Relaxed surfaces of K2Te (Fm-3m)

Miller indices refer to the conventional cell with roughly a = 8.1 Å. A slab's termination, or an adsorbate's site, needn't be the most stable one. Unless it was free, the lattice is the bulk crystal's, which may come from another functional.

A (111) slab (6 K and 3 Te atoms), relaxed in r2SCAN+rVV10:
9
Lattice="5.7417 0 0 -2.8708 4.9724 0 0 0 27.2801" pbc="T T F"
K 2.871 1.657 7.832
Te 0 0 8.921
K 0 3.315 10.13
K 0 0 12.46
Te 0 3.315 13.64
K 2.871 1.657 14.82
K 0 3.315 17.15
Te 2.871 1.657 18.36
K 0 0 19.448

A (110) slab (20 K and 10 Te atoms), relaxed in r2SCAN+rVV10:
30
Lattice="5.7417 0 0 0 16.2399 0 0 0 29.9142" pbc="T T F"
K 2.871 14.298 7.798
Te 0 0.028 7.917
K 2.871 1.986 7.852
K 0 5.879 10.645
K 0 10.36 10.629
Te 2.871 12.218 10.63
K 0 1.977 10.745
Te 2.871 4.026 10.726
K 0 14.282 10.715
Te 0 8.092 13.355
K 2.871 10.147 13.438
K 2.871 14.243 13.508
Te 0 0.03 13.632
K 2.871 2.035 13.621
K 2.871 6.062 13.55
K 0 10.145 16.294
Te 2.871 12.15 16.283
K 0 6.118 16.364
K 0 14.177 16.406
K 0 2.033 16.476
Te 2.871 4.088 16.559
Te 0 8.154 19.188
K 2.871 10.203 19.169
K 2.871 14.138 19.199
K 2.871 1.82 19.285
K 2.871 6.301 19.269
Te 0 16.202 19.284
Te 2.871 12.152 21.997
K 0 10.194 22.062
K 0 14.122 22.116

A (331) slab (16 K and 8 Te atoms), relaxed in r2SCAN+rVV10:
24
Lattice="5.7417 0 0 2.8708 12.5137 0 0 0 29.5313" pbc="T T F"
K 2.871 2.081 7.77
Te 5.742 0.152 8.324
K 5.742 10.841 8.692
K 5.742 6.451 9.699
Te 2.871 4.629 10.135
K 5.742 2.646 10.665
K 2.871 11.237 11.491
Te 5.742 9.223 11.863
K 2.871 7.27 12.406
K 2.871 3.273 13.38
Te 5.742 1.283 13.898
K 5.742 11.827 14.324
K 5.742 7.931 15.207
Te 2.871 5.962 15.633
K 5.742 3.972 16.151
K 2.871 12.488 17.126
Te 5.742 10.535 17.669
K 2.871 8.522 18.04
K 2.871 4.599 18.867
Te 5.742 2.615 19.396
K 2.871 0.794 19.833
K 5.742 8.918 20.839
Te 2.871 7.092 21.207
K 5.742 5.163 21.762
